Relaxed structures: Fm-3m PbSe(100) on R-3m GeSb2Te4(0001)

5 cells of PbSe(100) on 6 of GeSb2Te4(0001), with [011] along [1-210]; the film is strained by +1.9% and −2.0% in the plane and +0.2% along its normal. The learned potential PET-MAD placed the film on the substrate, for up to three pairs of terminations. DFT then relaxed up to 6 Å on each side of the interface, with the rest of the substrate held and the rest of the film rigid, and the same atoms of each slab alone.

The interface (12 Ge, 40 Pb, 24 Sb, 40 Se and 48 Te atoms), relaxed in r2SCAN+rVV10:
164
Lattice="4.2598 0 0 0 22.1347 0 0 0 64" pbc="T T F"
Te 0.002 2.46 7.351
Te 2.132 6.149 7.351
Te 0.002 9.838 7.351
Te 2.132 13.527 7.351
Te 0.002 17.216 7.351
Te 2.132 20.906 7.351
Sb 2.136 1.232 9.051
Sb 0.006 4.921 9.051
Sb 2.136 8.61 9.051
Sb 0.006 12.299 9.051
Sb 2.136 15.988 9.051
Sb 0.006 19.677 9.051
Te 0.001 0.002 11.061
Te 2.131 3.692 11.061
Te 0.001 7.381 11.061
Te 2.131 11.07 11.061
Te 0.001 14.759 11.061
Te 2.131 18.448 11.061
Ge 0 2.459 12.717
Ge 2.13 6.149 12.717
Ge 0 9.838 12.717
Ge 2.13 13.527 12.717
Ge 0 17.216 12.717
Ge 2.13 20.905 12.717
Te 2.13 1.23 14.406
Te 0 4.919 14.406
Te 2.13 8.608 14.406
Te 0 12.297 14.406
Te 2.13 15.986 14.406
Te 0 19.675 14.406
Sb 0 0 16.415
Sb 2.13 3.689 16.415
Sb 0 7.378 16.415
Sb 2.13 11.067 16.415
Sb 0 14.757 16.415
Sb 2.13 18.446 16.415
Te 0 2.459 18.115
Te 2.13 6.149 18.115
Te 0 9.838 18.115
Te 2.13 13.527 18.115
Te 0 17.216 18.115
Te 2.13 20.905 18.115
Te 2.13 1.23 21.07
Te 0 4.919 21.07
Te 2.13 8.608 21.07
Te 0 12.297 21.07
Te 2.13 15.986 21.07
Te 0 19.675 21.07
Sb 0 0 22.77
Sb 2.13 3.689 22.77
Sb 0 7.378 22.77
Sb 2.13 11.067 22.77
Sb 0 14.757 22.77
Sb 2.13 18.446 22.77
Te 0 2.459 24.779
Te 2.13 6.149 24.779
Te 0 9.838 24.779
Te 2.13 13.527 24.779
Te 0 17.216 24.779
Te 2.13 20.905 24.779
Ge 2.13 1.23 26.468
Ge 0 4.919 26.468
Ge 2.13 8.608 26.468
Ge 0 12.297 26.468
Ge 2.13 15.986 26.468
Ge 0 19.675 26.468
Te 4.244 14.746 28.14
Te 2.15 18.434 28.116
Te 4.235 22.123 28.122
Te 2.143 3.678 28.162
Te 4.255 7.366 28.188
Te 2.134 11.06 28.176
Sb 2.168 13.565 30.145
Sb 4.223 17.248 30.129
Sb 2.15 20.911 30.118
Sb 4.241 2.449 30.158
Sb 2.156 6.137 30.166
Sb 4.223 9.859 30.168
Te 4.215 19.675 31.837
Te 2.152 1.183 31.861
Te 4.258 4.862 31.882
Te 2.124 8.59 31.875
Te 4.243 12.323 31.868
Te 2.162 16.023 31.854
Se 0.891 2.013 35.216
Pb 3.028 4.183 35.206
Se 0.923 6.437 35.204
Pb 3.063 8.6 35.241
Se 0.921 10.839 35.205
Pb 3.033 13.011 35.205
Se 0.894 15.267 35.213
Pb 3.045 17.441 35.191
Se 0.944 19.709 35.249
Pb 3.053 21.883 35.199
Pb 0.91 1.992 38.125
Se 3.043 4.214 38.129
Pb 0.912 6.416 38.129
Pb 0.913 10.837 38.132
Se 3.044 13.054 38.127
Pb 0.91 15.262 38.126
Se 3.041 17.482 38.105
Pb 0.916 19.693 38.14
Se 3.043 21.921 38.112
Se 3.04 8.634 38.171
Se 0.912 1.992 41.291
Pb 3.042 4.206 41.291
Se 0.912 6.419 41.291
Pb 3.042 8.633 41.291
Se 0.912 10.846 41.291
Pb 3.042 13.06 41.291
Se 0.912 15.273 41.291
Pb 3.042 17.487 41.291
Se 0.912 19.7 41.291
Pb 3.042 21.914 41.291
Pb 0.912 1.992 44.37
Se 3.042 4.206 44.37
Pb 0.912 6.419 44.37
Se 3.042 8.633 44.37
Pb 0.912 10.846 44.37
Se 3.042 13.06 44.37
Pb 0.912 15.273 44.37
Se 3.042 17.487 44.37
Pb 0.912 19.7 44.37
Se 3.042 21.914 44.37
Se 0.912 1.992 47.45
Pb 3.042 4.206 47.45
Se 0.912 6.419 47.45
Pb 3.042 8.633 47.45
Se 0.912 10.846 47.45
Pb 3.042 13.06 47.45
Se 0.912 15.273 47.45
Pb 3.042 17.487 47.45
Se 0.912 19.7 47.45
Pb 3.042 21.914 47.45
Pb 0.912 1.992 50.53
Se 3.042 4.206 50.53
Pb 0.912 6.419 50.53
Se 3.042 8.633 50.53
Pb 0.912 10.846 50.53
Se 3.042 13.06 50.53
Pb 0.912 15.273 50.53
Se 3.042 17.487 50.53
Pb 0.912 19.7 50.53
Se 3.042 21.914 50.53
Se 0.909 1.989 53.725
Pb 3.039 4.207 53.735
Se 0.909 6.416 53.725
Pb 3.039 8.633 53.735
Se 0.909 10.843 53.725
Pb 3.039 13.06 53.735
Se 0.909 15.27 53.725
Pb 3.039 17.487 53.735
Se 0.909 19.697 53.725
Pb 3.039 21.914 53.735
Pb 0.904 1.992 56.612
Se 3.037 4.197 56.633
Pb 0.904 6.419 56.612
Se 3.037 8.624 56.633
Pb 0.904 10.846 56.612
Se 3.037 13.051 56.633
Pb 0.904 15.273 56.612
Se 3.037 17.478 56.633
Pb 0.904 19.7 56.612
Se 3.037 21.905 56.633

The strained slab of Fm-3m PbSe(100) alone (40 Pb and 40 Se atoms), relaxed in r2SCAN+rVV10:
80
Lattice="4.2598 0 0 0 22.1347 0 0 0 34.56" pbc="T T F"
Se 0.902 2.014 6.564
Pb 3.032 4.148 6.609
Se 0.902 6.441 6.565
Pb 3.032 8.576 6.611
Se 0.902 10.869 6.565
Pb 3.032 13.004 6.609
Se 0.903 15.296 6.564
Pb 3.032 17.43 6.612
Se 0.903 19.723 6.566
Pb 3.032 21.858 6.61
Pb 0.902 1.985 9.481
Se 3.032 4.213 9.5
Pb 0.902 6.413 9.483
Se 3.032 8.64 9.501
Pb 0.902 10.839 9.483
Se 3.032 13.068 9.499
Pb 0.902 15.27 9.482
Se 3.032 17.495 9.502
Pb 0.902 19.693 9.482
Se 3.032 21.92 9.5
Se 0.905 1.987 12.663
Pb 3.035 4.2 12.663
Se 0.905 6.414 12.663
Pb 3.035 8.627 12.663
Se 0.905 10.841 12.663
Pb 3.035 13.054 12.663
Se 0.905 15.268 12.663
Pb 3.035 17.481 12.663
Se 0.905 19.695 12.663
Pb 3.035 21.908 12.663
Pb 0.905 1.987 15.743
Se 3.035 4.2 15.743
Pb 0.905 6.414 15.743
Se 3.035 8.627 15.743
Pb 0.905 10.841 15.743
Se 3.035 13.054 15.743
Pb 0.905 15.268 15.743
Se 3.035 17.481 15.743
Pb 0.905 19.695 15.743
Se 3.035 21.908 15.743
Se 0.905 1.987 18.823
Pb 3.035 4.2 18.823
Se 0.905 6.414 18.823
Pb 3.035 8.627 18.823
Se 0.905 10.841 18.823
Pb 3.035 13.054 18.823
Se 0.905 15.268 18.823
Pb 3.035 17.481 18.823
Se 0.905 19.695 18.823
Pb 3.035 21.908 18.823
Pb 0.905 1.987 21.903
Se 3.035 4.2 21.903
Pb 0.905 6.414 21.903
Se 3.035 8.627 21.903
Pb 0.905 10.841 21.903
Se 3.035 13.054 21.903
Pb 0.905 15.268 21.903
Se 3.035 17.481 21.903
Pb 0.905 19.695 21.903
Se 3.035 21.908 21.903
Se 0.902 1.984 25.098
Pb 3.033 4.201 25.108
Se 0.902 6.41 25.098
Pb 3.033 8.628 25.108
Se 0.902 10.837 25.098
Pb 3.033 13.055 25.108
Se 0.902 15.264 25.098
Pb 3.033 17.482 25.108
Se 0.902 19.691 25.098
Pb 3.033 21.909 25.108
Pb 0.897 1.987 27.984
Se 3.03 4.191 28.005
Pb 0.897 6.414 27.984
Se 3.03 8.618 28.005
Pb 0.897 10.841 27.984
Se 3.03 13.045 28.005
Pb 0.897 15.268 27.984
Se 3.03 17.472 28.005
Pb 0.897 19.695 27.984
Se 3.03 21.899 28.005
